Relaxed structures from a DFT study of Al(C2H5)3 adsorbed on Al-terminated Al3Ta(110)

They can include metastable forms and reference structures, such as a clean host or a free molecule. Learned potentials proposed many of the starting structures, and made any amorphous part.

A slab (Al67C6H15Ta18), relaxed in rev-vdW-DF2 with the first 48 atoms held:
106
Lattice="10.8783 0 0 -2.7196 12.8247 0 0 0 27.5" pbc="T T F"
Al 1.36 2.138 6
Al 4.079 2.138 6
Al 6.799 2.138 6
Al 9.518 2.138 6
Al -1.36 6.412 6
Al 1.36 6.412 6
Al 4.079 6.412 6
Al 6.799 6.412 6
Al -1.36 10.687 6
Al 1.36 10.687 6
Al 4.079 10.687 6
Al 6.799 10.687 6
Al 0 0 7.36
Ta 2.72 0 7.36
Al 5.439 0 7.36
Ta 8.159 0 7.36
Ta 0 4.275 7.36
Al 2.72 4.275 7.36
Ta 5.439 4.275 7.36
Al 8.159 4.275 7.36
Al 0 8.55 7.36
Ta 2.72 8.55 7.36
Al 5.439 8.55 7.36
Ta 8.159 8.55 7.36
Al 1.36 2.138 8.72
Al 4.079 2.138 8.72
Al 6.799 2.138 8.72
Al 9.518 2.138 8.72
Al -1.36 6.412 8.72
Al 1.36 6.412 8.72
Al 4.079 6.412 8.72
Al 6.799 6.412 8.72
Al -1.36 10.687 8.72
Al 1.36 10.687 8.72
Al 4.079 10.687 8.72
Al 6.799 10.687 8.72
Ta 0 0 10.079
Al 2.72 0 10.079
Ta 5.439 0 10.079
Al 8.159 0 10.079
Al 0 4.275 10.079
Ta 2.72 4.275 10.079
Al 5.439 4.275 10.079
Ta 8.159 4.275 10.079
Ta 0 8.55 10.079
Al 2.72 8.55 10.079
Ta 5.439 8.55 10.079
Al 8.159 8.55 10.079
Al 1.359 2.135 11.397
Al 4.081 2.134 11.402
Al 6.799 2.14 11.414
Al 9.521 2.14 11.414
Al -1.359 6.415 11.413
Al 1.358 6.417 11.417
Al 4.081 6.406 11.411
Al 6.799 6.406 11.412
Al 1.357 10.695 11.434
Al 4.078 10.681 11.381
Al 6.802 10.682 11.379
Al -1.357 10.696 11.452
Ta 0 4.278 12.791
Ta 5.441 4.273 12.789
Ta 2.73 8.556 12.776
Ta 8.149 8.56 12.778
Ta 0.005 12.817 12.839
Ta 5.443 12.823 12.773
Al 2.719 4.289 13.019
Al 8.159 4.276 13.008
Al 5.439 8.514 12.974
Al -0.003 8.604 13.045
Al 2.731 12.8 12.995
Al 8.154 12.799 12.98
Al 1.347 2.145 14.011
Al 4.098 2.15 14.016
Al 9.513 2.135 14.049
Al -1.359 6.423 14.047
Al 6.806 6.419 14.05
Al 4.119 10.665 13.979
Al 6.76 10.661 13.974
Al 6.806 2.132 14.052
Al 1.36 6.426 14.053
Al 4.077 6.419 14.053
Al 1.445 10.632 14.171
Al -1.43 10.674 14.228
Al 0.143 12.38 15.582
H 1.675 9.701 16.254
C -1.682 10.903 16.333
H 8.17 11.32 16.309
H 8.532 8.82 16.359
C 1.536 10.795 16.371
H 3.718 11.049 16.417
H 1.527 2.338 16.539
H -0.694 9.034 16.943
C -1.696 9.49 16.943
H 2.842 12.508 16.877
H 3.837 1.424 17.044
C 2.82 11.41 16.95
H 0.747 10.821 17.142
H -1.192 11.569 17.073
C 2.946 0.776 17.163
C 1.712 1.654 17.392
H 0.792 1.06 17.522
H 8.817 9.495 17.983
H 2.96 11.139 18.009
H 3.145 0.171 18.067
H 1.815 2.304 18.276

A slab (Al67C6H15Ta18), relaxed in rev-vdW-DF2 with the first 48 atoms held:
106
Lattice="10.8783 0 0 -2.7196 12.8247 0 0 0 27.5" pbc="T T F"
Al 1.36 2.138 6
Al 4.079 2.138 6
Al 6.799 2.138 6
Al 9.518 2.138 6
Al -1.36 6.412 6
Al 1.36 6.412 6
Al 4.079 6.412 6
Al 6.799 6.412 6
Al -1.36 10.687 6
Al 1.36 10.687 6
Al 4.079 10.687 6
Al 6.799 10.687 6
Al 0 0 7.36
Ta 2.72 0 7.36
Al 5.439 0 7.36
Ta 8.159 0 7.36
Ta 0 4.275 7.36
Al 2.72 4.275 7.36
Ta 5.439 4.275 7.36
Al 8.159 4.275 7.36
Al 0 8.55 7.36
Ta 2.72 8.55 7.36
Al 5.439 8.55 7.36
Ta 8.159 8.55 7.36
Al 1.36 2.138 8.72
Al 4.079 2.138 8.72
Al 6.799 2.138 8.72
Al 9.518 2.138 8.72
Al -1.36 6.412 8.72
Al 1.36 6.412 8.72
Al 4.079 6.412 8.72
Al 6.799 6.412 8.72
Al -1.36 10.687 8.72
Al 1.36 10.687 8.72
Al 4.079 10.687 8.72
Al 6.799 10.687 8.72
Ta 0 0 10.079
Al 2.72 0 10.079
Ta 5.439 0 10.079
Al 8.159 0 10.079
Al 0 4.275 10.079
Ta 2.72 4.275 10.079
Al 5.439 4.275 10.079
Ta 8.159 4.275 10.079
Ta 0 8.55 10.079
Al 2.72 8.55 10.079
Ta 5.439 8.55 10.079
Al 8.159 8.55 10.079
Al 1.36 2.14 11.413
Al 4.083 2.139 11.416
Al 6.798 2.135 11.397
Al 9.521 2.135 11.401
Al -1.36 6.407 11.412
Al 1.359 6.406 11.412
Al 4.081 6.416 11.411
Al 6.797 6.417 11.418
Al -1.362 10.681 11.384
Al 1.362 10.682 11.379
Al 6.795 10.695 11.43
Al 4.081 10.696 11.451
Ta 2.725 -0.001 12.772
Ta 0 4.273 12.789
Ta 5.439 4.28 12.792
Ta 2.709 8.558 12.775
Ta 8.165 8.559 12.786
Ta 5.443 12.818 12.833
Al 2.72 4.274 13.008
Al 8.158 4.287 13.017
Al -0.002 8.514 12.974
Al -2.706 12.806 12.982
Al 2.717 12.797 12.988
Al 5.437 8.605 13.053
Al 6.783 2.147 14.011
Al 9.535 2.144 14.016
Al 1.365 6.419 14.048
Al 4.078 6.424 14.043
Al -1.324 10.666 13.983
Al 1.321 10.66 13.976
Al 1.366 2.132 14.052
Al 4.075 2.133 14.053
Al 6.797 6.425 14.054
Al 9.516 6.417 14.054
Al 4.011 10.658 14.224
Al 6.875 10.672 14.157
Al 5.527 12.379 15.613
H -1.863 11.902 16.188
H 3.311 8.666 16.323
H 7.309 9.989 16.28
C 3.805 10.796 16.334
C 7.002 11.041 16.446
H 2.747 11.122 16.354
H 7.081 1.454 16.8
H 4.969 8.998 16.837
H 8.814 1.689 16.876
C 3.934 9.371 16.897
C 8.213 11.846 16.944
C 8.026 0.928 17.051
H 4.253 11.48 17.08
H 10.667 0.064 17.178
H 6.283 10.916 17.279
H -2.224 11.402 17.851
H 3.62 9.316 17.953
C 8.013 0.53 18.531
H 8.946 0.028 18.83
H 4.465 12.666 18.765
H 7.89 1.403 19.192

A slab (Al67C6H15Ta18), relaxed in rev-vdW-DF2 with the first 48 atoms held:
106
Lattice="10.8783 0 0 -2.7196 12.8247 0 0 0 27.5" pbc="T T F"
Al 1.36 2.138 6
Al 4.079 2.138 6
Al 6.799 2.138 6
Al 9.518 2.138 6
Al -1.36 6.412 6
Al 1.36 6.412 6
Al 4.079 6.412 6
Al 6.799 6.412 6
Al -1.36 10.687 6
Al 1.36 10.687 6
Al 4.079 10.687 6
Al 6.799 10.687 6
Al 0 0 7.36
Ta 2.72 0 7.36
Al 5.439 0 7.36
Ta 8.159 0 7.36
Ta 0 4.275 7.36
Al 2.72 4.275 7.36
Ta 5.439 4.275 7.36
Al 8.159 4.275 7.36
Al 0 8.55 7.36
Ta 2.72 8.55 7.36
Al 5.439 8.55 7.36
Ta 8.159 8.55 7.36
Al 1.36 2.138 8.72
Al 4.079 2.138 8.72
Al 6.799 2.138 8.72
Al 9.518 2.138 8.72
Al -1.36 6.412 8.72
Al 1.36 6.412 8.72
Al 4.079 6.412 8.72
Al 6.799 6.412 8.72
Al -1.36 10.687 8.72
Al 1.36 10.687 8.72
Al 4.079 10.687 8.72
Al 6.799 10.687 8.72
Ta 0 0 10.079
Al 2.72 0 10.079
Ta 5.439 0 10.079
Al 8.159 0 10.079
Al 0 4.275 10.079
Ta 2.72 4.275 10.079
Al 5.439 4.275 10.079
Ta 8.159 4.275 10.079
Ta 0 8.55 10.079
Al 2.72 8.55 10.079
Ta 5.439 8.55 10.079
Al 8.159 8.55 10.079
Al 1.358 2.134 11.414
Al 4.08 2.144 11.412
Al 6.799 2.143 11.413
Al 9.521 2.133 11.417
Al -1.359 6.416 11.402
Al 1.356 6.41 11.415
Al 4.079 6.408 11.412
Al 6.798 6.416 11.406
Al -1.363 10.679 11.449
Al 1.357 10.694 11.375
Al 4.082 10.692 11.382
Al 6.803 10.679 11.427
Ta 0 4.271 12.793
Ta 5.44 4.277 12.79
Ta 2.715 8.55 12.765
Ta 8.156 8.561 12.84
Ta 0.01 12.818 12.777
Ta 5.433 12.816 12.784
Al 5.441 0.035 12.979
Al 2.719 4.274 13.008
Al 8.159 4.266 13.017
Al 0.003 8.575 12.998
Al 5.427 8.565 12.979
Al 8.16 12.773 13.05
Al 1.361 2.124 14.05
Al 4.077 2.132 14.05
Al -1.345 6.406 14.02
Al 4.074 6.418 14.05
Al 6.785 6.412 14.025
Al 1.398 10.708 13.969
Al 4.04 10.705 13.976
Al 6.803 2.133 14.054
Al 9.52 2.126 14.053
Al 1.365 6.417 14.051
Al 6.722 10.697 14.144
Al -1.283 10.728 14.21
Al 8.131 9.09 15.667
H 4.657 9.204 16.062
H 6.152 11.326 16.234
H 1.078 10.472 16.36
C -1.12 10.617 16.367
H -1.051 11.723 16.356
C 6.529 10.306 16.453
H 0.27 8.928 16.667
H 7.623 6.954 16.934
H -1.525 7.203 16.851
C 5.355 9.416 16.891
C 0.203 10.011 16.857
C 8.405 7.722 17.096
H -1.863 10.464 17.167
H 5.702 8.437 17.255
H 7.166 10.514 17.334
H 4.769 9.879 17.702
H 0.354 10.176 17.937
C 8.414 8.156 18.566
H -1.654 8.871 18.777
H 7.468 8.641 18.855
H 8.557 7.302 19.248

A slab (Al67C6H15Ta18), relaxed in rev-vdW-DF2 with the first 48 atoms held:
106
Lattice="10.8783 0 0 -2.7196 12.8247 0 0 0 27.5" pbc="T T F"
Al 1.36 2.138 6
Al 4.079 2.138 6
Al 6.799 2.138 6
Al 9.518 2.138 6
Al -1.36 6.412 6
Al 1.36 6.412 6
Al 4.079 6.412 6
Al 6.799 6.412 6
Al -1.36 10.687 6
Al 1.36 10.687 6
Al 4.079 10.687 6
Al 6.799 10.687 6
Al 0 0 7.36
Ta 2.72 0 7.36
Al 5.439 0 7.36
Ta 8.159 0 7.36
Ta 0 4.275 7.36
Al 2.72 4.275 7.36
Ta 5.439 4.275 7.36
Al 8.159 4.275 7.36
Al 0 8.55 7.36
Ta 2.72 8.55 7.36
Al 5.439 8.55 7.36
Ta 8.159 8.55 7.36
Al 1.36 2.138 8.72
Al 4.079 2.138 8.72
Al 6.799 2.138 8.72
Al 9.518 2.138 8.72
Al -1.36 6.412 8.72
Al 1.36 6.412 8.72
Al 4.079 6.412 8.72
Al 6.799 6.412 8.72
Al -1.36 10.687 8.72
Al 1.36 10.687 8.72
Al 4.079 10.687 8.72
Al 6.799 10.687 8.72
Ta 0 0 10.079
Al 2.72 0 10.079
Ta 5.439 0 10.079
Al 8.159 0 10.079
Al 0 4.275 10.079
Ta 2.72 4.275 10.079
Al 5.439 4.275 10.079
Ta 8.159 4.275 10.079
Ta 0 8.55 10.079
Al 2.72 8.55 10.079
Ta 5.439 8.55 10.079
Al 8.159 8.55 10.079
Al 1.358 2.135 11.4
Al 4.08 2.134 11.4
Al 6.798 2.139 11.415
Al 9.52 2.14 11.416
Al -1.358 6.415 11.414
Al 1.358 6.417 11.416
Al 4.08 6.407 11.413
Al 6.799 6.404 11.411
Al -1.356 10.695 11.435
Al 1.358 10.696 11.447
Al 4.076 10.682 11.379
Al 6.8 10.68 11.38
Ta -0.001 4.28 12.793
Ta 5.44 4.272 12.789
Ta 2.73 8.564 12.777
Ta 8.15 8.553 12.781
Ta -0.005 12.817 12.834
Ta 5.439 12.822 12.772
Al 2.72 4.288 13.017
Al 8.159 4.274 13.01
Al 5.439 8.513 12.974
Al 0.005 8.604 13.048
Al 2.724 12.799 12.98
Al 8.149 12.802 12.992
Al 1.345 2.148 14.013
Al 4.096 2.144 14.016
Al -1.357 6.424 14.049
Al 6.8 6.415 14.05
Al 4.122 10.663 13.974
Al 6.764 10.663 13.977
Al 6.802 2.131 14.054
Al 9.511 2.133 14.053
Al 1.362 6.427 14.05
Al 4.073 6.42 14.053
Al -1.44 10.646 14.172
Al 1.432 10.669 14.217
Al -0.102 12.368 15.592
H -1.703 9.788 16.291
C 1.677 10.89 16.326
H 2.712 11.282 16.3
H 2.295 8.793 16.353
C -1.531 10.877 16.397
H 7.181 11.258 16.355
H 3.55 1.493 16.887
H 1.802 1.585 16.867
H 0.645 9.043 16.93
C 1.657 9.477 16.934
C 8.074 11.544 16.94
H 8.121 12.643 16.904
C 2.639 0.886 17.072
H 1.214 11.566 17.073
H -0.762 10.884 17.192
H 2.018 9.474 17.977
H 7.871 11.248 17.982
C 2.601 0.451 18.541
H 0.732 12.623 18.8
H -1.038 12.72 18.781
H 2.646 1.312 19.227

A slab (Al67C6H15Ta18), relaxed in rev-vdW-DF2 with the first 48 atoms held:
106
Lattice="10.8783 0 0 -2.7196 12.8247 0 0 0 27.5" pbc="T T F"
Al 1.36 2.138 6
Al 4.079 2.138 6
Al 6.799 2.138 6
Al 9.518 2.138 6
Al -1.36 6.412 6
Al 1.36 6.412 6
Al 4.079 6.412 6
Al 6.799 6.412 6
Al -1.36 10.687 6
Al 1.36 10.687 6
Al 4.079 10.687 6
Al 6.799 10.687 6
Al 0 0 7.36
Ta 2.72 0 7.36
Al 5.439 0 7.36
Ta 8.159 0 7.36
Ta 0 4.275 7.36
Al 2.72 4.275 7.36
Ta 5.439 4.275 7.36
Al 8.159 4.275 7.36
Al 0 8.55 7.36
Ta 2.72 8.55 7.36
Al 5.439 8.55 7.36
Ta 8.159 8.55 7.36
Al 1.36 2.138 8.72
Al 4.079 2.138 8.72
Al 6.799 2.138 8.72
Al 9.518 2.138 8.72
Al -1.36 6.412 8.72
Al 1.36 6.412 8.72
Al 4.079 6.412 8.72
Al 6.799 6.412 8.72
Al -1.36 10.687 8.72
Al 1.36 10.687 8.72
Al 4.079 10.687 8.72
Al 6.799 10.687 8.72
Ta 0 0 10.079
Al 2.72 0 10.079
Ta 5.439 0 10.079
Al 8.159 0 10.079
Al 0 4.275 10.079
Ta 2.72 4.275 10.079
Al 5.439 4.275 10.079
Ta 8.159 4.275 10.079
Ta 0 8.55 10.079
Al 2.72 8.55 10.079
Ta 5.439 8.55 10.079
Al 8.159 8.55 10.079
Al 1.355 2.133 11.412
Al 4.078 2.138 11.405
Al 6.798 2.142 11.393
Al 9.512 2.14 11.414
Al 1.36 6.413 11.407
Al 4.083 6.407 11.377
Al 9.515 6.418 11.394
Al -1.357 10.689 11.412
Al 1.36 10.69 11.413
Al 4.081 10.688 11.416
Al 6.801 10.686 11.413
Al 6.797 6.412 11.482
Ta 8.158 0.001 12.79
Ta -0.01 4.276 12.782
Ta 5.426 4.28 12.834
Ta 2.724 8.544 12.786
Ta 8.177 8.548 12.766
Ta 0.001 12.822 12.789
Al 2.696 4.268 12.97
Al 8.149 4.329 13.031
Al 5.456 8.526 13.003
Al 0.011 8.565 12.991
Al -2.719 12.82 13.009
Al 2.721 12.816 13.013
Al 4.051 2.123 14.02
Al 6.818 2.131 14.007
Al 9.523 2.143 14.042
Al -1.331 6.442 14.012
Al 1.347 6.413 14.039
Al 4.039 6.407 13.979
Al -1.363 10.675 14.047
Al 1.349 2.139 14.055
Al 1.365 10.686 14.057
Al 4.085 10.682 14.056
Al 6.805 10.673 14.054
Al 6.835 6.51 14.322
Al 5.501 4.376 15.698
H 6.505 1.302 16.431
H 3.012 4.24 16.387
C 6.712 6.803 16.363
H 6.266 7.818 16.354
H 7.869 3.463 16.462
H 3.543 5.902 16.53
H 8.759 7.549 16.564
C 3.851 4.859 16.76
C 6.844 3.447 16.876
H 6.01 6.228 16.992
H 8.566 5.849 17.05
C 8.078 6.836 17.06
C 6.461 2.013 17.28
H 5.432 1.954 17.67
H 6.892 4.07 17.789
H 7.13 1.601 18.054
H 7.997 7.151 18.114
C 3.972 4.719 18.285
H 4.198 3.683 18.58
H 4.779 5.351 18.693
H 3.044 5.011 18.804
